Relaxed structures from a DFT study of these cases:
- bulk wurtzite Al0.75Sc0.25N; ordered alloy with zigzag chains of the rarer cation, stress-free
- bulk rock-salt TaN; stress-free
- a shorted capacitor of wurtzite Al0.75Sc0.25N (0001) between Ta-ended TaN(111) electrodes; 8 cation planes thick, ordered alloy with zigzag chains of the rarer cation, rock-salt TaN strained to fit the film, abrupt single-domain model

They can include metastable forms, forms that only their symmetry keeps from distorting, and reference structures, such as a clean host or a free molecule. Many lattices were held, and may come from another functional. Learned potentials proposed many of the starting structures, and made any amorphous part.

A periodic stack of film and electrode (24 Al, 44 N, 8 Sc and 16 Ta atoms), relaxed in r2SCAN+rVV10 with its third lattice vector free:
92
Lattice="6.4267 0 0 -3.2458 5.5843 0 1.5224 -1.0003 29.9701" pbc="T T T"
Al 4.796 2.743 0.023
N 1.593 2.873 1.823
N 4.81 2.741 1.918
N 0.075 5.475 1.872
N 3.113 5.501 2.098
Sc 1.661 0.929 2.494
Al 4.792 0.891 2.506
Al 0.002 3.68 2.458
Al 3.186 3.651 2.488
N 4.685 0.945 4.382
N 3.182 3.523 4.368
N -0.027 3.663 4.385
N 1.678 0.925 4.603
Sc 6.364 -0.091 4.948
Al 3.231 -0.074 5.007
Al 4.784 2.73 4.973
Al 1.583 2.767 5.012
N 3.331 -0.127 6.881
N 4.808 2.746 6.892
N 1.584 2.882 6.885
N 6.342 -0.102 7.071
Sc 1.651 0.907 7.448
Al 4.792 0.892 7.497
Al 3.191 3.646 7.502
Al -0.014 3.678 7.486
N 4.691 0.95 9.372
N 3.192 3.53 9.378
N -0.035 3.666 9.399
N 1.677 0.922 9.577
Al 3.233 -0.065 10
Sc 6.364 -0.085 9.955
Al 4.787 2.728 9.983
Al 1.584 2.764 9.995
N 3.341 -0.121 11.877
N 4.812 2.74 11.897
N 1.586 2.886 11.869
N 6.342 -0.098 12.08
Sc 1.657 0.914 12.431
Al 4.794 0.894 12.517
Al 3.194 3.643 12.491
Al -0.008 3.68 12.478
N 4.697 0.948 14.411
N 3.196 3.52 14.359
N -0.034 3.664 14.392
N 1.688 0.927 14.536
Sc 6.397 -0.098 14.925
Al 3.215 -0.075 14.999
Al 4.786 2.747 14.987
Al 1.591 2.759 14.985
N 1.588 2.881 16.848
N 3.295 -0.126 16.883
N 4.796 2.763 16.924
N 6.357 -0.105 17.03
Al 4.8 0.881 17.349
Sc 1.627 0.936 17.517
Al 0.009 3.674 17.542
Al 3.156 3.667 17.579
N 4.758 0.912 19.186
Ta 3.214 0.023 20.129
Ta 6.348 -0.008 20.092
Ta 4.74 2.74 20.07
Ta 1.497 2.785 20.273
N 1.561 0.87 21.3
N -0.172 3.73 21.284
N 3.193 3.705 21.282
Ta 1.507 4.748 22.347
Ta 3.315 1.748 22.382
Ta -0.193 1.769 22.407
Ta -1.7 4.633 22.455
N 1.534 2.775 23.638
N 6.383 -0.12 23.714
N 3.149 -0.045 23.744
N 4.714 2.891 23.725
Ta 4.942 1.032 24.893
Ta 1.449 0.937 24.963
Ta 0.005 3.558 25.072
Ta 2.922 3.64 25.057
N 3.248 1.756 25.969
N -1.711 4.587 25.995
N 4.677 -0.693 26.095
N -0.133 1.756 26.437
Ta 6.403 -0.224 27.334
Ta 1.637 2.438 27.327
Ta 3.007 -0.065 27.366
Ta 4.603 2.844 27.358
N 3.234 -0.079 29.439
N 6.184 -0.026 29.362
N 4.763 2.556 29.371
N 1.462 2.681 29.429
Al 3.123 1.759 29.879
Sc 4.661 4.537 29.916
Al 1.492 4.517 29.959
